Relaxed structures from a DFT study of these cases:
- a single Au adatom on W(110)
- a 2-atom Au cluster on W(110)
- a 3-atom Au cluster on W(110)
- a 4-atom Au cluster on W(110)
- a 5-atom Au cluster on W(110)
- a 6-atom Au cluster on W(110)

They can include metastable forms and reference structures, such as a clean host or a free molecule. Learned potentials proposed many of the starting structures, and made any amorphous part.

A slab (AuW96), relaxed in r2SCAN+rVV10 with the first 48 atoms held:
97
Lattice="10.9521 -7.7443 0 7.3014 10.3257 0 0 0 25.2" pbc="T T F"
W 7.301 -5.163 2
W 10.039 -5.163 2
W 3.651 -2.581 2
W 6.389 -2.581 2
W 9.127 -2.581 2
W 11.865 -2.581 2
W 0 0 2
W 2.738 0 2
W 5.476 0 2
W 8.214 0 2
W 10.952 0 2
W 13.69 0 2
W 1.825 2.581 2
W 4.563 2.581 2
W 7.301 2.581 2
W 10.039 2.581 2
W 12.778 2.581 2
W 15.516 2.581 2
W 3.651 5.163 2
W 6.389 5.163 2
W 9.127 5.163 2
W 11.865 5.163 2
W 5.476 7.744 2
W 8.214 7.744 2
W 9.127 -6.454 4.236
W 5.476 -3.872 4.236
W 8.214 -3.872 4.236
W 10.952 -3.872 4.236
W 1.825 -1.291 4.236
W 4.563 -1.291 4.236
W 7.301 -1.291 4.236
W 10.039 -1.291 4.236
W 12.778 -1.291 4.236
W 0.913 1.291 4.236
W 3.651 1.291 4.236
W 6.389 1.291 4.236
W 9.127 1.291 4.236
W 11.865 1.291 4.236
W 14.603 1.291 4.236
W 2.738 3.872 4.236
W 5.476 3.872 4.236
W 8.214 3.872 4.236
W 10.952 3.872 4.236
W 13.69 3.872 4.236
W 4.563 6.454 4.236
W 7.301 6.454 4.236
W 10.039 6.454 4.236
W 6.389 9.035 4.236
W 10.95 -7.743 6.48
W 7.304 -5.164 6.48
W 10.04 -5.162 6.479
W 3.651 -2.582 6.478
W 6.39 -2.586 6.478
W 9.128 -2.581 6.48
W 11.866 -2.581 6.482
W 2.735 -0.001 6.478
W 5.47 -0.013 6.463
W 8.214 0.001 6.484
W 10.948 0.003 6.485
W 13.69 -0.001 6.482
W 1.825 2.583 6.479
W 4.563 2.58 6.484
W 7.301 2.582 6.494
W 10.039 2.581 6.484
W 12.777 2.58 6.48
W 15.515 2.58 6.479
W 3.654 5.16 6.482
W 6.389 5.164 6.484
W 9.137 5.173 6.462
W 11.869 5.163 6.477
W 5.474 7.744 6.479
W 8.214 7.748 6.478
W 9.127 -6.454 8.644
W 11.861 -6.45 8.643
W 5.476 -3.872 8.641
W 8.22 -3.875 8.642
W 10.95 -3.872 8.641
W 1.826 -1.291 8.641
W 4.563 -1.294 8.632
W 7.301 -1.298 8.639
W 10.038 -1.29 8.646
W 12.78 -1.292 8.643
W 3.642 1.285 8.635
W 11.864 1.292 8.646
W 14.603 1.292 8.641
W 17.336 1.293 8.643
W 2.742 3.869 8.644
W 10.959 3.875 8.639
W 13.695 3.867 8.642
W 4.567 6.451 8.645
W 7.304 6.464 8.635
W 10.042 6.455 8.632
W 6.373 1.241 8.652
W 9.135 1.285 8.665
W 5.456 3.887 8.68
W 8.256 3.904 8.651
Au 6.98 2.809 10.74

A slab (AuW96), relaxed in r2SCAN+rVV10 with the first 48 atoms held:
97
Lattice="10.9521 -7.7443 0 7.3014 10.3257 0 0 0 25.2" pbc="T T F"
W 7.301 -5.163 2
W 10.039 -5.163 2
W 3.651 -2.581 2
W 6.389 -2.581 2
W 9.127 -2.581 2
W 11.865 -2.581 2
W 0 0 2
W 2.738 0 2
W 5.476 0 2
W 8.214 0 2
W 10.952 0 2
W 13.69 0 2
W 1.825 2.581 2
W 4.563 2.581 2
W 7.301 2.581 2
W 10.039 2.581 2
W 12.778 2.581 2
W 15.516 2.581 2
W 3.651 5.163 2
W 6.389 5.163 2
W 9.127 5.163 2
W 11.865 5.163 2
W 5.476 7.744 2
W 8.214 7.744 2
W 9.127 -6.454 4.236
W 5.476 -3.872 4.236
W 8.214 -3.872 4.236
W 10.952 -3.872 4.236
W 1.825 -1.291 4.236
W 4.563 -1.291 4.236
W 7.301 -1.291 4.236
W 10.039 -1.291 4.236
W 12.778 -1.291 4.236
W 0.913 1.291 4.236
W 3.651 1.291 4.236
W 6.389 1.291 4.236
W 9.127 1.291 4.236
W 11.865 1.291 4.236
W 14.603 1.291 4.236
W 2.738 3.872 4.236
W 5.476 3.872 4.236
W 8.214 3.872 4.236
W 10.952 3.872 4.236
W 13.69 3.872 4.236
W 4.563 6.454 4.236
W 7.301 6.454 4.236
W 10.039 6.454 4.236
W 6.389 9.035 4.236
W 7.301 -5.163 6.478
W 10.039 -5.167 6.478
W 3.648 -2.58 6.48
W 6.384 -2.581 6.478
W 9.117 -2.591 6.464
W 11.864 -2.583 6.484
W 14.599 -2.579 6.482
W 0.002 -0.001 6.48
W 2.738 0.001 6.479
W 5.476 0.002 6.48
W 8.215 0.001 6.484
W 10.953 -0.001 6.495
W 13.691 0.001 6.484
W 1.827 2.582 6.479
W 4.564 2.583 6.482
W 7.305 2.579 6.485
W 10.039 2.58 6.484
W 12.784 2.594 6.464
W 15.519 2.583 6.478
W 6.388 5.162 6.482
W 9.125 5.162 6.48
W 11.863 5.167 6.477
W 5.476 7.743 6.479
W 8.213 7.744 6.479
W 9.127 -6.453 8.641
W 5.475 -3.872 8.641
W 8.211 -3.874 8.632
W 10.949 -3.881 8.635
W 13.687 -3.871 8.645
W 1.825 -1.291 8.644
W 4.559 -1.286 8.643
W 7.296 -1.294 8.638
W 15.513 -1.288 8.645
W 0.918 1.289 8.643
W 3.651 1.289 8.641
W 6.388 1.29 8.645
W 14.61 1.297 8.635
W 5.474 3.874 8.643
W 8.215 3.873 8.645
W 10.953 3.878 8.638
W 13.691 3.876 8.632
W 7.303 6.454 8.641
W 10.033 6.456 8.643
W 6.392 9.031 8.643
W 9.999 -1.32 8.655
W 12.799 -1.306 8.678
W 9.118 1.297 8.662
W 11.879 1.339 8.655
Au 11.298 -0.244 10.746

A slab (AuW96), relaxed in RPBE with the first 48 atoms held:
97
Lattice="11.0765 -7.8323 0 7.3843 10.443 0 0 0 25.4863" pbc="T T F"
W 7.384 -5.222 2.023
W 10.153 -5.222 2.023
W 3.692 -2.61 2.023
W 6.462 -2.61 2.023
W 9.231 -2.61 2.023
W 12 -2.61 2.023
W 0 0 2.023
W 2.769 0 2.023
W 5.538 0 2.023
W 8.307 0 2.023
W 11.076 0 2.023
W 13.846 0 2.023
W 1.846 2.61 2.023
W 4.615 2.61 2.023
W 7.384 2.61 2.023
W 10.153 2.61 2.023
W 12.923 2.61 2.023
W 15.692 2.61 2.023
W 3.693 5.222 2.023
W 6.462 5.222 2.023
W 9.231 5.222 2.023
W 12 5.222 2.023
W 5.538 7.832 2.023
W 8.307 7.832 2.023
W 9.231 -6.527 4.284
W 5.538 -3.916 4.284
W 8.307 -3.916 4.284
W 11.076 -3.916 4.284
W 1.846 -1.306 4.284
W 4.615 -1.306 4.284
W 7.384 -1.306 4.284
W 10.153 -1.306 4.284
W 12.923 -1.306 4.284
W 0.923 1.306 4.284
W 3.692 1.306 4.284
W 6.462 1.306 4.284
W 9.231 1.306 4.284
W 12 1.306 4.284
W 14.769 1.306 4.284
W 2.769 3.916 4.284
W 5.538 3.916 4.284
W 8.307 3.916 4.284
W 11.076 3.916 4.284
W 13.846 3.916 4.284
W 4.615 6.527 4.284
W 7.384 6.527 4.284
W 10.153 6.527 4.284
W 6.462 9.138 4.284
W 5.533 -0.012 6.536
W 9.24 5.231 6.536
W 11.075 -7.831 6.553
W 7.386 -5.223 6.552
W 10.154 -5.221 6.552
W 3.692 -2.611 6.55
W 6.463 -2.614 6.551
W 9.232 -2.61 6.553
W 12.001 -2.61 6.555
W 2.766 -0.001 6.551
W 8.307 0.001 6.556
W 11.072 0.003 6.558
W 13.845 -0.001 6.555
W 1.846 2.613 6.552
W 4.615 2.609 6.557
W 7.383 2.612 6.567
W 10.153 2.611 6.556
W 12.922 2.609 6.553
W 15.692 2.61 6.552
W 3.697 5.218 6.556
W 6.462 5.223 6.557
W 12.004 5.221 6.55
W 5.537 7.832 6.552
W 8.307 7.836 6.551
W 9.23 -6.527 8.735
W 11.996 -6.523 8.734
W 5.539 -3.917 8.732
W 8.313 -3.918 8.734
W 11.075 -3.916 8.733
W 1.846 -1.305 8.732
W 4.614 -1.31 8.723
W 7.383 -1.311 8.73
W 10.153 -1.306 8.737
W 12.925 -1.307 8.735
W 3.684 1.298 8.726
W 6.449 1.26 8.749
W 11.999 1.306 8.737
W 14.768 1.307 8.733
W 17.533 1.308 8.734
W 2.773 3.913 8.736
W 8.346 3.943 8.749
W 11.082 3.92 8.73
W 13.85 3.911 8.734
W 4.62 6.525 8.736
W 7.389 6.537 8.726
W 10.157 6.53 8.723
W 9.241 1.298 8.754
W 5.516 3.932 8.772
Au 7.032 2.86 10.905

A slab (AuW96), relaxed in PBEsol with the first 48 atoms held:
97
Lattice="10.9275 -7.7269 0 7.285 10.3025 0 0 0 25.1433" pbc="T T F"
W 7.285 -5.151 1.995
W 10.017 -5.151 1.995
W 3.643 -2.575 1.995
W 6.375 -2.575 1.995
W 9.106 -2.575 1.995
W 11.838 -2.575 1.995
W 0 0 1.995
W 2.732 0 1.995
W 5.464 0 1.995
W 8.195 0 1.995
W 10.927 0 1.995
W 13.659 0 1.995
W 1.821 2.575 1.995
W 4.553 2.575 1.995
W 7.285 2.575 1.995
W 10.017 2.575 1.995
W 12.749 2.575 1.995
W 15.481 2.575 1.995
W 3.643 5.151 1.995
W 6.375 5.151 1.995
W 9.106 5.151 1.995
W 11.838 5.151 1.995
W 5.464 7.727 1.995
W 8.195 7.727 1.995
W 9.106 -6.439 4.227
W 5.464 -3.863 4.227
W 8.195 -3.863 4.227
W 10.927 -3.863 4.227
W 1.821 -1.288 4.227
W 4.553 -1.288 4.227
W 7.285 -1.288 4.227
W 10.017 -1.288 4.227
W 12.749 -1.288 4.227
W 0.911 1.288 4.227
W 3.643 1.288 4.227
W 6.375 1.288 4.227
W 9.106 1.288 4.227
W 11.838 1.288 4.227
W 14.57 1.288 4.227
W 2.732 3.863 4.227
W 5.464 3.863 4.227
W 8.195 3.863 4.227
W 10.927 3.863 4.227
W 13.659 3.863 4.227
W 4.553 6.439 4.227
W 7.285 6.44 4.227
W 10.017 6.44 4.227
W 6.375 9.015 4.227
W 5.458 -0.013 6.442
W 9.116 5.161 6.442
W 10.925 -7.725 6.46
W 7.287 -5.153 6.46
W 10.018 -5.151 6.46
W 3.643 -2.576 6.458
W 6.376 -2.58 6.459
W 9.108 -2.575 6.461
W 11.839 -2.574 6.463
W 2.728 -0.001 6.459
W 8.195 0 6.465
W 10.922 0.004 6.466
W 13.658 -0.002 6.463
W 1.821 2.578 6.46
W 4.552 2.574 6.465
W 7.284 2.576 6.475
W 10.016 2.576 6.465
W 12.748 2.574 6.461
W 15.48 2.574 6.46
W 3.647 5.148 6.464
W 6.375 5.153 6.464
W 11.843 5.151 6.458
W 5.462 7.726 6.46
W 8.195 7.731 6.459
W 9.106 -6.439 8.616
W 11.834 -6.435 8.615
W 5.465 -3.864 8.614
W 8.202 -3.866 8.615
W 10.927 -3.863 8.615
W 1.821 -1.287 8.615
W 4.551 -1.293 8.604
W 7.284 -1.296 8.613
W 10.016 -1.287 8.619
W 12.751 -1.289 8.617
W 6.358 1.236 8.625
W 3.634 1.28 8.609
W 9.112 1.284 8.64
W 11.837 1.289 8.619
W 14.569 1.289 8.615
W 17.297 1.29 8.615
W 2.736 3.86 8.618
W 8.239 3.896 8.625
W 10.935 3.867 8.613
W 13.664 3.858 8.615
W 4.557 6.436 8.618
W 7.289 6.45 8.609
W 10.021 6.443 8.604
W 5.445 3.877 8.654
Au 6.966 2.802 10.7

A slab (Au2W96), relaxed in r2SCAN+rVV10 with the first 48 atoms held:
98
Lattice="10.9521 -7.7443 0 7.3014 10.3257 0 0 0 25.2" pbc="T T F"
W 7.301 -5.163 2
W 10.039 -5.163 2
W 3.651 -2.581 2
W 6.389 -2.581 2
W 9.127 -2.581 2
W 11.865 -2.581 2
W 0 0 2
W 2.738 0 2
W 5.476 0 2
W 8.214 0 2
W 10.952 0 2
W 13.69 0 2
W 1.825 2.581 2
W 4.563 2.581 2
W 7.301 2.581 2
W 10.039 2.581 2
W 12.778 2.581 2
W 15.516 2.581 2
W 3.651 5.163 2
W 6.389 5.163 2
W 9.127 5.163 2
W 11.865 5.163 2
W 5.476 7.744 2
W 8.214 7.744 2
W 9.127 -6.454 4.236
W 5.476 -3.872 4.236
W 8.214 -3.872 4.236
W 10.952 -3.872 4.236
W 1.825 -1.291 4.236
W 4.563 -1.291 4.236
W 7.301 -1.291 4.236
W 10.039 -1.291 4.236
W 12.778 -1.291 4.236
W 0.913 1.291 4.236
W 3.651 1.291 4.236
W 6.389 1.291 4.236
W 9.127 1.291 4.236
W 11.865 1.291 4.236
W 14.603 1.291 4.236
W 2.738 3.872 4.236
W 5.476 3.872 4.236
W 8.214 3.872 4.236
W 10.952 3.872 4.236
W 13.69 3.872 4.236
W 4.563 6.454 4.236
W 7.301 6.454 4.236
W 10.039 6.454 4.236
W 6.389 9.035 4.236
W 7.298 -5.162 6.478
W 10.038 -5.163 6.48
W 12.775 -5.162 6.48
W 3.658 -2.568 6.476
W 6.392 -2.578 6.484
W 9.129 -2.584 6.478
W 11.865 -2.581 6.478
W 14.601 -2.579 6.48
W 0.002 -0.002 6.483
W 2.738 0.003 6.482
W 5.481 0.01 6.467
W 8.215 -0.001 6.477
W 10.955 -0.001 6.478
W 13.69 0.002 6.48
W 4.559 2.584 6.475
W 7.294 2.573 6.467
W 10.038 2.577 6.484
W 12.775 2.584 6.478
W 15.515 2.582 6.483
W 6.386 5.162 6.482
W 9.117 5.152 6.476
W 11.866 5.162 6.485
W 5.479 7.743 6.483
W 8.212 7.746 6.481
W 9.126 -6.45 8.641
W 11.86 -6.449 8.645
W 8.216 -3.871 8.643
W 10.955 -3.871 8.643
W 13.681 -3.866 8.644
W 7.308 -1.285 8.639
W 10.047 -1.296 8.643
W 12.777 -1.294 8.643
W 15.51 -1.288 8.645
W 3.651 1.296 8.639
W 6.387 1.292 8.627
W 9.124 1.282 8.639
W 11.864 1.289 8.643
W 14.599 1.29 8.641
W 5.471 3.871 8.639
W 13.681 3.879 8.643
W 10.001 6.48 8.634
W 6.388 9.035 8.647
W 5.514 -3.875 8.668
W 1.816 -1.277 8.654
W 4.579 -1.245 8.661
W 8.176 3.842 8.661
W 10.967 3.837 8.668
W 7.286 6.457 8.654
Au 9.54 4.942 10.763
Au 11.298 7.428 10.763

A slab (Au2W96), relaxed in r2SCAN+rVV10 with the first 48 atoms held:
98
Lattice="10.9521 -7.7443 0 7.3014 10.3257 0 0 0 25.2" pbc="T T F"
W 7.301 -5.163 2
W 10.039 -5.163 2
W 3.651 -2.581 2
W 6.389 -2.581 2
W 9.127 -2.581 2
W 11.865 -2.581 2
W 0 0 2
W 2.738 0 2
W 5.476 0 2
W 8.214 0 2
W 10.952 0 2
W 13.69 0 2
W 1.825 2.581 2
W 4.563 2.581 2
W 7.301 2.581 2
W 10.039 2.581 2
W 12.778 2.581 2
W 15.516 2.581 2
W 3.651 5.163 2
W 6.389 5.163 2
W 9.127 5.163 2
W 11.865 5.163 2
W 5.476 7.744 2
W 8.214 7.744 2
W 9.127 -6.454 4.236
W 5.476 -3.872 4.236
W 8.214 -3.872 4.236
W 10.952 -3.872 4.236
W 1.825 -1.291 4.236
W 4.563 -1.291 4.236
W 7.301 -1.291 4.236
W 10.039 -1.291 4.236
W 12.778 -1.291 4.236
W 0.913 1.291 4.236
W 3.651 1.291 4.236
W 6.389 1.291 4.236
W 9.127 1.291 4.236
W 11.865 1.291 4.236
W 14.603 1.291 4.236
W 2.738 3.872 4.236
W 5.476 3.872 4.236
W 8.214 3.872 4.236
W 10.952 3.872 4.236
W 13.69 3.872 4.236
W 4.563 6.454 4.236
W 7.301 6.454 4.236
W 10.039 6.454 4.236
W 6.389 9.035 4.236
W 10.037 -5.16 6.487
W 12.771 -5.16 6.488
W 3.65 -2.581 6.483
W 6.386 -2.581 6.5
W 9.127 -2.581 6.494
W 11.865 -2.582 6.484
W 0.002 0.002 6.481
W 2.742 -0.001 6.484
W 5.482 -0.002 6.487
W 8.223 0.008 6.47
W 10.965 0.01 6.46
W 13.698 -0.001 6.477
W 4.561 2.58 6.481
W 7.3 2.584 6.477
W 10.039 2.585 6.475
W 12.779 2.578 6.475
W 15.518 2.577 6.476
W 3.65 5.16 6.478
W 6.386 5.164 6.478
W 9.12 5.163 6.478
W 11.855 5.153 6.464
W 14.594 5.151 6.463
W 5.479 7.742 6.478
W 8.215 7.746 6.477
W 11.862 -6.45 8.648
W 13.684 -3.868 8.645
W 1.829 -1.292 8.641
W 12.793 -1.289 8.638
W 10.088 -1.247 8.643
W 3.655 1.287 8.645
W 6.395 1.295 8.639
W 9.132 1.301 8.626
W 11.87 1.295 8.631
W 14.612 1.289 8.641
W 5.47 3.873 8.641
W 8.206 3.873 8.641
W 10.95 3.869 8.632
W 13.687 3.863 8.626
W 16.427 3.86 8.641
W 4.569 6.448 8.644
W 7.297 6.458 8.644
W 10.028 6.453 8.637
W 6.393 9.033 8.642
W 8.197 -3.944 8.653
W 10.954 -3.867 8.685
W 4.544 -1.282 8.686
W 7.337 -1.244 8.689
W 12.749 6.406 8.654
Au 8.98 -2.499 10.745
Au 6.055 -2.349 10.77

A slab (Au2W96), relaxed in r2SCAN+rVV10 with the first 48 atoms held:
98
Lattice="10.9521 -7.7443 0 7.3014 10.3257 0 0 0 25.2" pbc="T T F"
W 7.301 -5.163 2
W 10.039 -5.163 2
W 3.651 -2.581 2
W 6.389 -2.581 2
W 9.127 -2.581 2
W 11.865 -2.581 2
W 0 0 2
W 2.738 0 2
W 5.476 0 2
W 8.214 0 2
W 10.952 0 2
W 13.69 0 2
W 1.825 2.581 2
W 4.563 2.581 2
W 7.301 2.581 2
W 10.039 2.581 2
W 12.778 2.581 2
W 15.516 2.581 2
W 3.651 5.163 2
W 6.389 5.163 2
W 9.127 5.163 2
W 11.865 5.163 2
W 5.476 7.744 2
W 8.214 7.744 2
W 9.127 -6.454 4.236
W 5.476 -3.872 4.236
W 8.214 -3.872 4.236
W 10.952 -3.872 4.236
W 1.825 -1.291 4.236
W 4.563 -1.291 4.236
W 7.301 -1.291 4.236
W 10.039 -1.291 4.236
W 12.778 -1.291 4.236
W 0.913 1.291 4.236
W 3.651 1.291 4.236
W 6.389 1.291 4.236
W 9.127 1.291 4.236
W 11.865 1.291 4.236
W 14.603 1.291 4.236
W 2.738 3.872 4.236
W 5.476 3.872 4.236
W 8.214 3.872 4.236
W 10.952 3.872 4.236
W 13.69 3.872 4.236
W 4.563 6.454 4.236
W 7.301 6.454 4.236
W 10.039 6.454 4.236
W 6.389 9.035 4.236
W 7.299 -5.16 6.487
W 10.034 -5.159 6.485
W 3.654 -2.582 6.487
W 6.389 -2.581 6.49
W 9.123 -2.58 6.487
W 11.863 -2.584 6.481
W 0.001 0.002 6.484
W 2.743 -0.004 6.485
W 5.478 -0.003 6.487
W 8.223 0.013 6.46
W 10.956 0 6.479
W 13.693 -0.002 6.48
W 1.824 2.58 6.484
W 4.562 2.579 6.481
W 7.3 2.585 6.479
W 10.039 2.581 6.481
W 12.779 2.578 6.479
W 15.517 2.584 6.481
W 3.65 5.162 6.48
W 6.386 5.165 6.48
W 9.123 5.163 6.479
W 11.856 5.15 6.46
W 5.477 7.746 6.48
W 8.216 7.746 6.481
W 9.12 -6.447 8.643
W 10.944 -3.868 8.643
W 1.833 -1.295 8.643
W 10.05 -1.281 8.634
W 12.783 -1.297 8.641
W 7.336 -1.24 8.65
W 0.912 1.291 8.643
W 3.657 1.285 8.643
W 6.395 1.304 8.634
W 9.131 1.297 8.632
W 11.867 1.289 8.641
W 14.61 1.287 8.641
W 2.737 3.87 8.64
W 5.468 3.876 8.641
W 8.212 3.874 8.642
W 10.947 3.866 8.632
W 13.684 3.859 8.634
W 10.029 6.443 8.634
W 12.742 6.404 8.649
W 4.563 6.454 8.644
W 7.295 6.46 8.641
W 6.39 9.037 8.64
W 8.207 -3.867 8.675
W 4.569 -1.295 8.675
Au 6.415 -2.601 10.729
Au 6.346 -2.559 13.233

A slab (Au2W96), relaxed in r2SCAN+rVV10 with the first 48 atoms held:
98
Lattice="10.9521 -7.7443 0 7.3014 10.3257 0 0 0 25.2" pbc="T T F"
W 7.301 -5.163 2
W 10.039 -5.163 2
W 3.651 -2.581 2
W 6.389 -2.581 2
W 9.127 -2.581 2
W 11.865 -2.581 2
W 0 0 2
W 2.738 0 2
W 5.476 0 2
W 8.214 0 2
W 10.952 0 2
W 13.69 0 2
W 1.825 2.581 2
W 4.563 2.581 2
W 7.301 2.581 2
W 10.039 2.581 2
W 12.778 2.581 2
W 15.516 2.581 2
W 3.651 5.163 2
W 6.389 5.163 2
W 9.127 5.163 2
W 11.865 5.163 2
W 5.476 7.744 2
W 8.214 7.744 2
W 9.127 -6.454 4.236
W 5.476 -3.872 4.236
W 8.214 -3.872 4.236
W 10.952 -3.872 4.236
W 1.825 -1.291 4.236
W 4.563 -1.291 4.236
W 7.301 -1.291 4.236
W 10.039 -1.291 4.236
W 12.778 -1.291 4.236
W 0.913 1.291 4.236
W 3.651 1.291 4.236
W 6.389 1.291 4.236
W 9.127 1.291 4.236
W 11.865 1.291 4.236
W 14.603 1.291 4.236
W 2.738 3.872 4.236
W 5.476 3.872 4.236
W 8.214 3.872 4.236
W 10.952 3.872 4.236
W 13.69 3.872 4.236
W 4.563 6.454 4.236
W 7.301 6.454 4.236
W 10.039 6.454 4.236
W 6.389 9.035 4.236
W 7.304 -5.159 6.477
W 10.042 -5.164 6.479
W 3.649 -2.579 6.477
W 6.387 -2.58 6.48
W 9.124 -2.585 6.477
W 11.863 -2.593 6.466
W 0.004 0 6.477
W 2.738 0 6.48
W 5.473 0 6.477
W 8.204 -0.006 6.466
W 10.949 -0.004 6.48
W 13.689 0.001 6.491
W 1.827 2.578 6.477
W 4.565 2.584 6.48
W 7.303 2.582 6.486
W 10.041 2.58 6.491
W 12.78 2.585 6.481
W 15.526 2.588 6.465
W 3.651 5.164 6.486
W 6.389 5.163 6.489
W 9.127 5.161 6.485
W 11.867 5.174 6.466
W 5.475 7.744 6.486
W 8.213 7.742 6.481
W 9.132 -6.458 8.632
W 5.472 -3.868 8.633
W 8.214 -3.872 8.642
W 10.957 -3.876 8.632
W 4.561 -1.29 8.643
W 7.297 -1.288 8.633
W 10.03 -1.304 8.623
W 0.915 1.288 8.643
W 3.653 1.294 8.642
W 6.384 1.289 8.641
W 2.739 3.867 8.641
W 5.476 3.872 8.648
W 13.7 3.885 8.623
W 7.302 6.454 8.648
W 10.04 6.458 8.641
W 6.391 9.037 8.641
W 9.125 9.032 8.642
W 12.771 -1.332 8.662
W 9.091 1.271 8.664
W 11.864 1.288 8.677
W 14.642 1.31 8.664
W 8.211 3.874 8.669
W 10.958 3.915 8.664
W 4.564 6.453 8.67
Au 13.233 0.329 10.778
Au 10.509 2.252 10.779

A slab (Au2W96), relaxed in RPBE with the first 48 atoms held:
98
Lattice="11.0765 -7.8323 0 7.3843 10.443 0 0 0 25.4863" pbc="T T F"
W 7.384 -5.222 2.023
W 10.153 -5.222 2.023
W 3.692 -2.61 2.023
W 6.462 -2.61 2.023
W 9.231 -2.61 2.023
W 12 -2.61 2.023
W 0 0 2.023
W 2.769 0 2.023
W 5.538 0 2.023
W 8.307 0 2.023
W 11.076 0 2.023
W 13.846 0 2.023
W 1.846 2.61 2.023
W 4.615 2.61 2.023
W 7.384 2.61 2.023
W 10.153 2.61 2.023
W 12.923 2.61 2.023
W 15.692 2.61 2.023
W 3.693 5.222 2.023
W 6.462 5.222 2.023
W 9.231 5.222 2.023
W 12 5.222 2.023
W 5.538 7.832 2.023
W 8.307 7.832 2.023
W 9.231 -6.527 4.284
W 5.538 -3.916 4.284
W 8.307 -3.916 4.284
W 11.076 -3.916 4.284
W 1.846 -1.306 4.284
W 4.615 -1.306 4.284
W 7.384 -1.306 4.284
W 10.153 -1.306 4.284
W 12.923 -1.306 4.284
W 0.923 1.306 4.284
W 3.692 1.306 4.284
W 6.462 1.306 4.284
W 9.231 1.306 4.284
W 12 1.306 4.284
W 14.769 1.306 4.284
W 2.769 3.916 4.284
W 5.538 3.916 4.284
W 8.307 3.916 4.284
W 11.076 3.916 4.284
W 13.846 3.916 4.284
W 4.615 6.527 4.284
W 7.384 6.527 4.284
W 10.153 6.527 4.284
W 6.462 9.138 4.284
W 5.543 0.01 6.539
W 8.309 -0.001 6.549
W 4.611 2.614 6.548
W 7.377 2.603 6.539
W 7.38 -5.22 6.551
W 10.152 -5.222 6.552
W 12.92 -5.221 6.552
W 3.699 -2.6 6.554
W 6.464 -2.607 6.557
W 9.232 -2.613 6.55
W 11.999 -2.611 6.551
W 14.767 -2.609 6.552
W 0.003 -0.003 6.556
W 2.77 0.002 6.554
W 11.079 -0.001 6.55
W 13.846 0.002 6.552
W 10.151 2.607 6.557
W 12.919 2.615 6.552
W 15.691 2.611 6.555
W 6.46 5.22 6.554
W 9.222 5.212 6.553
W 11.999 5.221 6.56
W 5.542 7.831 6.556
W 8.308 7.832 6.555
W 9.229 -6.523 8.732
W 11.995 -6.522 8.736
W 8.31 -3.914 8.734
W 11.079 -3.915 8.734
W 13.837 -3.91 8.735
W 1.836 -1.291 8.743
W 7.392 -1.298 8.729
W 10.161 -1.311 8.734
W 12.922 -1.308 8.734
W 15.685 -1.303 8.736
W 3.692 1.31 8.73
W 6.459 1.307 8.717
W 9.226 1.296 8.729
W 11.998 1.302 8.734
W 14.765 1.305 8.732
W 17.536 1.307 8.738
W 5.533 3.915 8.73
W 13.837 3.922 8.734
W 7.367 6.532 8.743
W 5.578 -3.918 8.761
W 4.63 -1.259 8.754
W 8.269 3.886 8.754
W 11.092 3.88 8.761
W 10.118 6.552 8.751
Au 9.649 4.957 10.928
Au 11.465 7.526 10.928

A slab (Au2W96), relaxed in PBEsol with the first 48 atoms held:
98
Lattice="10.9275 -7.7269 0 7.285 10.3025 0 0 0 25.1433" pbc="T T F"
W 7.285 -5.151 1.995
W 10.017 -5.151 1.995
W 3.643 -2.575 1.995
W 6.375 -2.575 1.995
W 9.106 -2.575 1.995
W 11.838 -2.575 1.995
W 0 0 1.995
W 2.732 0 1.995
W 5.464 0 1.995
W 8.195 0 1.995
W 10.927 0 1.995
W 13.659 0 1.995
W 1.821 2.575 1.995
W 4.553 2.575 1.995
W 7.285 2.575 1.995
W 10.017 2.575 1.995
W 12.749 2.575 1.995
W 15.481 2.575 1.995
W 3.643 5.151 1.995
W 6.375 5.151 1.995
W 9.106 5.151 1.995
W 11.838 5.151 1.995
W 5.464 7.727 1.995
W 8.195 7.727 1.995
W 9.106 -6.439 4.227
W 5.464 -3.863 4.227
W 8.195 -3.863 4.227
W 10.927 -3.863 4.227
W 1.821 -1.288 4.227
W 4.553 -1.288 4.227
W 7.285 -1.288 4.227
W 10.017 -1.288 4.227
W 12.749 -1.288 4.227
W 0.911 1.288 4.227
W 3.643 1.288 4.227
W 6.375 1.288 4.227
W 9.106 1.288 4.227
W 11.838 1.288 4.227
W 14.57 1.288 4.227
W 2.732 3.863 4.227
W 5.464 3.863 4.227
W 8.195 3.863 4.227
W 10.927 3.863 4.227
W 13.659 3.863 4.227
W 4.553 6.439 4.227
W 7.285 6.44 4.227
W 10.017 6.44 4.227
W 6.375 9.015 4.227
W 5.468 0.01 6.448
W 7.277 2.568 6.448
W 10.015 -5.152 6.46
W 12.746 -5.15 6.46
W 7.281 -5.15 6.46
W 3.65 -2.562 6.455
W 6.378 -2.572 6.465
W 9.108 -2.578 6.459
W 11.838 -2.575 6.459
W 14.568 -2.573 6.46
W 0.003 -0.003 6.465
W 2.733 0.003 6.464
W 8.197 -0.001 6.459
W 10.93 -0.001 6.459
W 13.659 0.002 6.46
W 4.549 2.579 6.457
W 10.015 2.571 6.465
W 12.746 2.579 6.46
W 15.48 2.576 6.463
W 6.372 5.15 6.463
W 9.096 5.139 6.455
W 11.839 5.151 6.466
W 5.467 7.725 6.465
W 8.194 7.728 6.461
W 9.105 -6.435 8.615
W 11.834 -6.434 8.618
W 5.502 -3.865 8.643
W 8.198 -3.861 8.616
W 10.93 -3.862 8.616
W 13.65 -3.857 8.616
W 1.815 -1.273 8.629
W 7.292 -1.282 8.614
W 10.024 -1.293 8.615
W 12.748 -1.29 8.616
W 15.474 -1.285 8.618
W 4.569 -1.242 8.638
W 3.643 1.294 8.614
W 6.372 1.289 8.601
W 9.103 1.279 8.614
W 11.837 1.284 8.616
W 14.566 1.288 8.615
W 17.3 1.289 8.621
W 8.158 3.833 8.638
W 10.942 3.828 8.643
W 5.458 3.861 8.614
W 13.652 3.869 8.617
W 7.269 6.44 8.629
W 9.975 6.469 8.601
Au 9.536 4.942 10.724
Au 11.268 7.391 10.724
